Relaxed structures from a DFT study of a single Cu adatom on one layer of pseudomorphic Al on Ru(0001)

They can include metastable forms and reference structures, such as a clean host or a free molecule. Learned potentials proposed many of the starting structures, and made any amorphous part.

A clean slab (Al16Ru48), relaxed in r2SCAN+rVV10 with the first 32 atoms held:
64
Lattice="10.7864 0 0 5.3932 9.3413 0 0 0 21.9" pbc="T T F"
Ru 0 0 2
Ru 2.697 0 2
Ru 5.393 0 2
Ru 8.09 0 2
Ru 1.348 2.335 2
Ru 4.045 2.335 2
Ru 6.742 2.335 2
Ru 9.438 2.335 2
Ru 2.697 4.671 2
Ru 5.393 4.671 2
Ru 8.09 4.671 2
Ru 10.786 4.671 2
Ru 4.045 7.006 2
Ru 6.742 7.006 2
Ru 9.438 7.006 2
Ru 12.135 7.006 2
Ru 2.697 1.557 4.127
Ru 5.393 1.557 4.127
Ru 8.09 1.557 4.127
Ru 10.786 1.557 4.127
Ru 4.045 3.892 4.127
Ru 6.742 3.892 4.127
Ru 9.438 3.892 4.127
Ru 12.135 3.892 4.127
Ru 5.393 6.228 4.127
Ru 8.09 6.228 4.127
Ru 10.786 6.228 4.127
Ru 13.483 6.228 4.127
Ru 6.742 8.563 4.127
Ru 9.438 8.563 4.127
Ru 12.135 8.563 4.127
Ru 14.831 8.563 4.127
Ru 0 0 6.23
Ru 2.697 0 6.23
Ru 5.393 0 6.23
Ru 8.09 0 6.23
Ru 1.348 2.335 6.23
Ru 4.045 2.335 6.23
Ru 6.742 2.335 6.23
Ru 9.438 2.335 6.23
Ru 2.697 4.671 6.23
Ru 5.393 4.671 6.23
Ru 8.09 4.671 6.23
Ru 10.786 4.671 6.23
Ru 4.045 7.006 6.23
Ru 6.742 7.006 6.23
Ru 9.438 7.006 6.23
Ru 12.135 7.006 6.23
Al 2.697 1.557 8.379
Al 5.393 1.557 8.379
Al 8.09 1.557 8.379
Al 10.786 1.557 8.379
Al 4.045 3.892 8.379
Al 6.742 3.892 8.379
Al 9.438 3.892 8.379
Al 12.135 3.892 8.379
Al 5.393 6.228 8.379
Al 8.09 6.228 8.379
Al 10.786 6.228 8.379
Al 13.483 6.228 8.379
Al 6.742 8.563 8.379
Al 9.438 8.563 8.379
Al 12.135 8.563 8.379
Al 14.831 8.563 8.379

A clean slab (Al16Ru48), relaxed in PBEsol with the first 32 atoms held:
64
Lattice="10.7644 0 0 5.3822 9.3222 0 0 0 21.8553" pbc="T T F"
Ru 0 0 1.996
Ru 2.691 0 1.996
Ru 5.382 0 1.996
Ru 8.073 0 1.996
Ru 1.345 2.33 1.996
Ru 4.037 2.33 1.996
Ru 6.728 2.33 1.996
Ru 9.419 2.33 1.996
Ru 2.691 4.661 1.996
Ru 5.382 4.661 1.996
Ru 8.073 4.661 1.996
Ru 10.764 4.661 1.996
Ru 4.037 6.992 1.996
Ru 6.728 6.992 1.996
Ru 9.419 6.992 1.996
Ru 12.11 6.992 1.996
Ru 2.691 1.554 4.118
Ru 5.382 1.554 4.118
Ru 8.073 1.554 4.118
Ru 10.764 1.554 4.118
Ru 4.037 3.884 4.118
Ru 6.728 3.884 4.118
Ru 9.419 3.884 4.118
Ru 12.11 3.884 4.118
Ru 5.382 6.215 4.118
Ru 8.073 6.215 4.118
Ru 10.764 6.215 4.118
Ru 13.456 6.215 4.118
Ru 6.728 8.545 4.118
Ru 9.419 8.545 4.118
Ru 12.11 8.545 4.118
Ru 14.801 8.545 4.118
Ru 0 0 6.218
Ru 2.691 0 6.218
Ru 5.382 0 6.218
Ru 8.073 0 6.218
Ru 1.345 2.33 6.218
Ru 4.037 2.33 6.218
Ru 6.728 2.33 6.218
Ru 9.419 2.33 6.218
Ru 2.691 4.661 6.218
Ru 5.382 4.661 6.218
Ru 8.073 4.661 6.218
Ru 10.764 4.661 6.218
Ru 4.037 6.992 6.218
Ru 6.728 6.992 6.218
Ru 9.419 6.992 6.218
Ru 12.11 6.992 6.218
Al 2.691 1.554 8.369
Al 5.382 1.554 8.369
Al 8.073 1.554 8.369
Al 10.764 1.554 8.369
Al 4.037 3.884 8.369
Al 6.728 3.884 8.369
Al 9.419 3.884 8.369
Al 12.11 3.884 8.369
Al 5.382 6.215 8.369
Al 8.073 6.215 8.369
Al 10.764 6.215 8.369
Al 13.456 6.215 8.369
Al 6.728 8.545 8.369
Al 9.419 8.545 8.369
Al 12.11 8.545 8.369
Al 14.801 8.545 8.369

A clean slab (Al16Ru48), relaxed in RPBE with the first 32 atoms held:
64
Lattice="10.9376 0 0 5.4688 9.4723 0 0 0 22.207" pbc="T T F"
Ru 0 0 2.028
Ru 2.734 0 2.028
Ru 5.469 0 2.028
Ru 8.203 0 2.028
Ru 1.367 2.368 2.028
Ru 4.102 2.368 2.028
Ru 6.836 2.368 2.028
Ru 9.57 2.368 2.028
Ru 2.734 4.736 2.028
Ru 5.469 4.736 2.028
Ru 8.203 4.736 2.028
Ru 10.938 4.736 2.028
Ru 4.102 7.104 2.028
Ru 6.836 7.104 2.028
Ru 9.57 7.104 2.028
Ru 12.305 7.104 2.028
Ru 2.734 1.579 4.184
Ru 5.469 1.579 4.184
Ru 8.203 1.579 4.184
Ru 10.938 1.579 4.184
Ru 4.102 3.947 4.184
Ru 6.836 3.947 4.184
Ru 9.57 3.947 4.184
Ru 12.305 3.947 4.184
Ru 5.469 6.315 4.184
Ru 8.203 6.315 4.184
Ru 10.938 6.315 4.184
Ru 13.672 6.315 4.184
Ru 6.836 8.683 4.184
Ru 9.57 8.683 4.184
Ru 12.305 8.683 4.184
Ru 15.039 8.683 4.184
Ru 0 0 6.316
Ru 2.734 0 6.316
Ru 5.469 0 6.316
Ru 8.203 0 6.316
Ru 1.367 2.368 6.316
Ru 4.102 2.368 6.316
Ru 6.836 2.368 6.316
Ru 9.57 2.368 6.316
Ru 2.734 4.736 6.316
Ru 5.469 4.736 6.316
Ru 8.203 4.736 6.316
Ru 10.938 4.736 6.316
Ru 4.102 7.104 6.316
Ru 6.836 7.104 6.316
Ru 9.57 7.104 6.316
Ru 12.305 7.104 6.316
Al 2.734 1.579 8.498
Al 5.469 1.579 8.498
Al 8.203 1.579 8.498
Al 10.938 1.579 8.498
Al 4.102 3.947 8.498
Al 6.836 3.947 8.498
Al 9.57 3.947 8.498
Al 12.305 3.947 8.498
Al 5.469 6.315 8.498
Al 8.203 6.315 8.498
Al 10.938 6.315 8.498
Al 13.672 6.315 8.498
Al 6.836 8.683 8.498
Al 9.57 8.683 8.498
Al 12.305 8.683 8.498
Al 15.039 8.683 8.498
